Relaxed structures: R3m RbIO3(11-20) on P63/mmc MoTe2(0001)

4 cells of RbIO3(11-20) on 10 of MoTe2(0001), with [1-102] along [1-100]; the film is strained by −0.8% and −2.9% in the plane and +1.5% along its normal. The learned potential PET-MAD placed the film on the substrate, for up to three pairs of terminations. DFT then relaxed up to 6 Å on each side of the interface, with the rest of the substrate held and the rest of the film rigid, and the same atoms of each slab alone.

The interface (24 I, 40 Mo, 72 O, 24 Rb and 80 Te atoms), relaxed in r2SCAN+rVV10:
240
Lattice="0 6.1415 0 -17.7291 0 0 0 0 60.48" pbc="T T F"
Te -15.961 1.024 7.34
Te -12.415 1.024 7.34
Te -8.87 1.024 7.34
Te -5.324 1.024 7.34
Te -1.778 1.024 7.34
Te -14.188 4.094 7.34
Te -10.642 4.094 7.34
Te -7.097 4.094 7.34
Te -3.551 4.094 7.34
Te -0.005 4.094 7.34
Mo -14.19 2.048 9.13
Mo -10.644 2.048 9.13
Mo -7.099 2.048 9.13
Mo -3.553 2.048 9.13
Mo -0.007 2.048 9.13
Mo -15.963 5.119 9.13
Mo -12.417 5.119 9.13
Mo -8.871 5.119 9.13
Mo -5.326 5.119 9.13
Mo -1.78 5.119 9.13
Te -15.962 1.024 10.924
Te -12.416 1.024 10.924
Te -8.87 1.024 10.924
Te -5.325 1.024 10.924
Te -1.779 1.024 10.924
Te -14.189 4.094 10.924
Te -10.643 4.094 10.924
Te -7.098 4.094 10.924
Te -3.552 4.094 10.924
Te -0.006 4.094 10.924
Te -14.183 2.047 14.402
Te -10.637 2.047 14.402
Te -7.092 2.047 14.402
Te -3.546 2.047 14.402
Te 0 2.047 14.402
Te -15.956 5.118 14.402
Te -12.41 5.118 14.402
Te -8.865 5.118 14.402
Te -5.319 5.118 14.402
Te -1.773 5.118 14.402
Mo -15.956 1.024 16.197
Mo -12.41 1.024 16.197
Mo -8.865 1.024 16.197
Mo -5.319 1.024 16.197
Mo -1.773 1.024 16.197
Mo -14.183 4.094 16.197
Mo -10.637 4.094 16.197
Mo -7.092 4.094 16.197
Mo -3.546 4.094 16.197
Mo 0 4.094 16.197
Te -14.183 2.047 17.992
Te -10.637 2.047 17.992
Te -7.092 2.047 17.992
Te -3.546 2.047 17.992
Te 0 2.047 17.992
Te -15.956 5.118 17.992
Te -12.41 5.118 17.992
Te -8.865 5.118 17.992
Te -5.319 5.118 17.992
Te -1.773 5.118 17.992
Te -15.956 1.024 21.521
Te -12.41 1.024 21.521
Te -8.865 1.024 21.521
Te -5.319 1.024 21.521
Te -1.773 1.024 21.521
Te -14.183 4.094 21.521
Te -10.637 4.094 21.521
Te -7.092 4.094 21.521
Te -3.546 4.094 21.521
Te 0 4.094 21.521
Mo -14.183 2.047 23.317
Mo -10.637 2.047 23.317
Mo -7.092 2.047 23.317
Mo -3.546 2.047 23.317
Mo 0 2.047 23.317
Mo -15.956 5.118 23.317
Mo -12.41 5.118 23.317
Mo -8.865 5.118 23.317
Mo -5.319 5.118 23.317
Mo -1.773 5.118 23.317
Te -15.956 1.024 25.112
Te -12.41 1.024 25.112
Te -8.865 1.024 25.112
Te -5.319 1.024 25.112
Te -1.773 1.024 25.112
Te -14.183 4.094 25.112
Te -10.637 4.094 25.112
Te -7.092 4.094 25.112
Te -3.546 4.094 25.112
Te 0 4.094 25.112
Te -10.636 2.034 28.592
Te -7.088 2.014 28.585
Te -3.544 2.026 28.595
Te -14.184 2.058 28.609
Te 0 2.054 28.611
Te -15.956 5.14 28.598
Te -12.41 5.129 28.589
Te -8.861 5.107 28.579
Te -5.316 5.104 28.583
Te -1.771 5.124 28.594
Mo -15.955 1.036 30.408
Mo -12.405 1.026 30.399
Mo -8.86 1.006 30.389
Mo -5.319 1.003 30.394
Mo -1.776 1.022 30.405
Mo -17.727 4.113 30.388
Mo -14.181 4.119 30.386
Mo -10.635 4.088 30.368
Mo -7.09 4.062 30.361
Mo -3.545 4.077 30.372
Te -7.092 2.03 32.182
Te -3.554 2.045 32.185
Te -14.175 2.083 32.173
Te -10.627 2.054 32.173
Te -0.003 2.077 32.18
Te -15.955 5.127 32.191
Te -12.39 5.113 32.178
Te -8.851 5.083 32.16
Te -5.328 5.077 32.162
Te -1.79 5.104 32.18
O -13.83 0.246 34.926
O -0.542 0.27 34.925
O -9.399 0.351 34.917
O -4.99 0.376 34.908
I -13.927 1.723 35.954
I -0.622 1.74 35.964
I -9.495 1.788 35.997
I -5.058 1.804 36.002
O -15.725 2.016 35.996
O -2.418 2.043 36.012
O -11.296 2.054 36.073
O -6.856 2.088 36.092
Rb -16.068 4.957 36.121
Rb -11.617 4.986 36.118
Rb -7.199 5.02 36.088
Rb -2.787 4.994 36.09
O -13.713 0.908 37.557
O -9.258 0.925 37.572
O -4.815 0.926 37.568
O -0.407 0.912 37.562
O -13.738 3.861 37.786
O -9.295 3.881 37.783
O -4.866 3.882 37.785
O -0.45 3.863 37.787
Rb -16.027 2.018 39.236
Rb -11.602 2.023 39.238
Rb -7.157 2.03 39.244
Rb -2.718 2.026 39.241
I -13.873 4.994 39.204
I -9.436 5.003 39.211
I -5.004 5.005 39.212
I -0.577 4.997 39.206
O -15.684 5.183 39.21
O -11.247 5.19 39.21
O -6.815 5.195 39.213
O -2.388 5.19 39.216
O -13.711 3.814 40.582
O -9.279 3.814 40.582
O -4.847 3.814 40.582
O -0.414 3.814 40.582
O -13.711 0.74 41.035
O -9.279 0.74 41.035
O -4.847 0.74 41.035
O -0.414 0.74 41.035
I -13.922 1.904 42.41
I -9.489 1.904 42.41
I -5.057 1.904 42.41
I -0.625 1.904 42.41
O -15.775 2.016 42.408
O -11.343 2.016 42.408
O -6.911 2.016 42.408
O -2.478 2.016 42.408
Rb -16.06 5.032 42.41
Rb -11.628 5.032 42.41
Rb -7.196 5.032 42.41
Rb -2.763 5.032 42.41
O -13.711 0.743 43.788
O -9.279 0.743 43.788
O -4.847 0.743 43.788
O -0.414 0.743 43.788
O -13.711 3.811 44.241
O -9.279 3.811 44.241
O -4.847 3.811 44.241
O -0.414 3.811 44.241
Rb -16.06 1.961 45.616
Rb -11.628 1.961 45.616
Rb -7.196 1.961 45.616
Rb -2.763 1.961 45.616
I -13.922 4.975 45.616
I -9.489 4.975 45.616
I -5.057 4.975 45.616
I -0.625 4.975 45.616
O -15.775 5.087 45.614
O -11.343 5.087 45.614
O -6.911 5.087 45.614
O -2.478 5.087 45.614
O -13.711 3.814 46.993
O -9.279 3.814 46.993
O -4.847 3.814 46.993
O -0.414 3.814 46.993
O -13.711 0.74 47.447
O -9.279 0.74 47.447
O -4.847 0.74 47.447
O -0.414 0.74 47.447
I -13.874 1.941 48.824
I -9.442 1.941 48.824
I -5.009 1.941 48.824
I -0.577 1.941 48.824
O -15.7 2.139 48.812
O -11.268 2.139 48.812
O -6.836 2.139 48.812
O -2.403 2.139 48.812
Rb -16.023 5.109 48.808
Rb -11.591 5.109 48.808
Rb -7.159 5.109 48.808
Rb -2.727 5.109 48.808
O -13.744 0.803 50.254
O -9.311 0.803 50.254
O -4.879 0.803 50.254
O -0.447 0.803 50.254
O -13.684 3.969 50.485
O -9.252 3.969 50.485
O -4.82 3.969 50.485
O -0.388 3.969 50.485
Rb -16.07 1.937 51.915
Rb -11.638 1.937 51.915
Rb -7.206 1.937 51.915
Rb -2.774 1.937 51.915
O -15.72 5.144 52.015
O -11.288 5.144 52.015
O -6.856 5.144 52.015
O -2.423 5.144 52.015
I -13.914 4.818 52.089
I -9.482 4.818 52.089
I -5.05 4.818 52.089
I -0.617 4.818 52.089
O -13.85 3.374 53.179
O -9.417 3.374 53.179
O -4.985 3.374 53.179
O -0.553 3.374 53.179

The strained slab of R3m RbIO3(11-20) alone (24 I, 72 O and 24 Rb atoms), relaxed in r2SCAN+rVV10:
120
Lattice="0 6.1415 0 -17.7291 0 0 0 0 32" pbc="T T F"
O -13.853 0.256 6.851
O -9.425 0.256 6.851
O -4.989 0.256 6.851
O -0.56 0.256 6.851
I -13.935 1.684 7.934
I -9.503 1.683 7.936
I -5.071 1.684 7.934
I -0.638 1.683 7.936
O -15.731 1.992 8
O -11.299 1.989 8.01
O -6.866 1.992 7.999
O -2.434 1.989 8.009
Rb -16.079 4.939 8.095
Rb -11.647 4.938 8.097
Rb -7.215 4.939 8.095
Rb -2.782 4.938 8.097
O -13.716 0.825 9.517
O -9.276 0.824 9.516
O -4.852 0.825 9.516
O -0.412 0.824 9.517
O -13.751 3.795 9.774
O -9.315 3.794 9.775
O -4.886 3.795 9.775
O -0.451 3.794 9.775
Rb -16.041 1.952 11.212
Rb -11.608 1.951 11.21
Rb -7.175 1.952 11.211
Rb -2.744 1.952 11.21
I -13.886 4.927 11.193
I -9.453 4.927 11.193
I -5.021 4.927 11.193
I -0.588 4.927 11.193
O -15.697 5.118 11.199
O -11.264 5.117 11.195
O -6.832 5.118 11.198
O -2.399 5.117 11.196
O -13.726 3.743 12.568
O -9.294 3.743 12.568
O -4.862 3.743 12.568
O -0.429 3.743 12.568
O -13.726 0.669 13.021
O -9.294 0.669 13.021
O -4.862 0.669 13.021
O -0.429 0.669 13.021
I -13.937 1.833 14.396
I -9.504 1.833 14.396
I -5.072 1.833 14.396
I -0.64 1.833 14.396
O -15.79 1.944 14.394
O -11.358 1.944 14.394
O -6.926 1.944 14.394
O -2.493 1.944 14.394
Rb -16.075 4.96 14.396
Rb -11.643 4.96 14.396
Rb -7.211 4.96 14.396
Rb -2.778 4.96 14.396
O -13.726 0.672 15.773
O -9.294 0.672 15.773
O -4.862 0.672 15.773
O -0.429 0.672 15.773
O -13.726 3.74 16.227
O -9.294 3.74 16.227
O -4.862 3.74 16.227
O -0.429 3.74 16.227
Rb -16.075 1.889 17.602
Rb -11.643 1.889 17.602
Rb -7.211 1.889 17.602
Rb -2.778 1.889 17.602
I -13.937 4.903 17.602
I -9.504 4.903 17.602
I -5.072 4.903 17.602
I -0.64 4.903 17.602
O -15.79 5.015 17.6
O -11.358 5.015 17.6
O -6.926 5.015 17.6
O -2.493 5.015 17.6
O -13.726 3.743 18.979
O -9.294 3.743 18.979
O -4.862 3.743 18.979
O -0.429 3.743 18.979
O -13.726 0.669 19.432
O -9.294 0.669 19.432
O -4.862 0.669 19.432
O -0.429 0.669 19.432
I -13.889 1.869 20.81
I -9.457 1.869 20.81
I -5.024 1.869 20.81
I -0.592 1.869 20.81
O -15.715 2.068 20.798
O -11.283 2.068 20.798
O -6.851 2.068 20.798
O -2.418 2.068 20.798
Rb -16.038 5.038 20.793
Rb -11.606 5.038 20.793
Rb -7.174 5.038 20.793
Rb -2.741 5.038 20.793
O -13.758 0.732 22.24
O -9.326 0.732 22.24
O -4.894 0.732 22.24
O -0.462 0.732 22.24
O -13.699 3.898 22.471
O -9.267 3.898 22.471
O -4.835 3.898 22.471
O -0.402 3.898 22.471
Rb -16.085 1.866 23.901
Rb -11.653 1.866 23.901
Rb -7.221 1.866 23.901
Rb -2.789 1.866 23.901
O -15.735 5.073 24
O -11.303 5.073 24
O -6.87 5.073 24
O -2.438 5.073 24
I -13.929 4.747 24.074
I -9.497 4.747 24.074
I -5.064 4.747 24.074
I -0.632 4.747 24.074
O -13.864 3.302 25.165
O -9.432 3.302 25.165
O -5 3.302 25.165
O -0.568 3.302 25.165
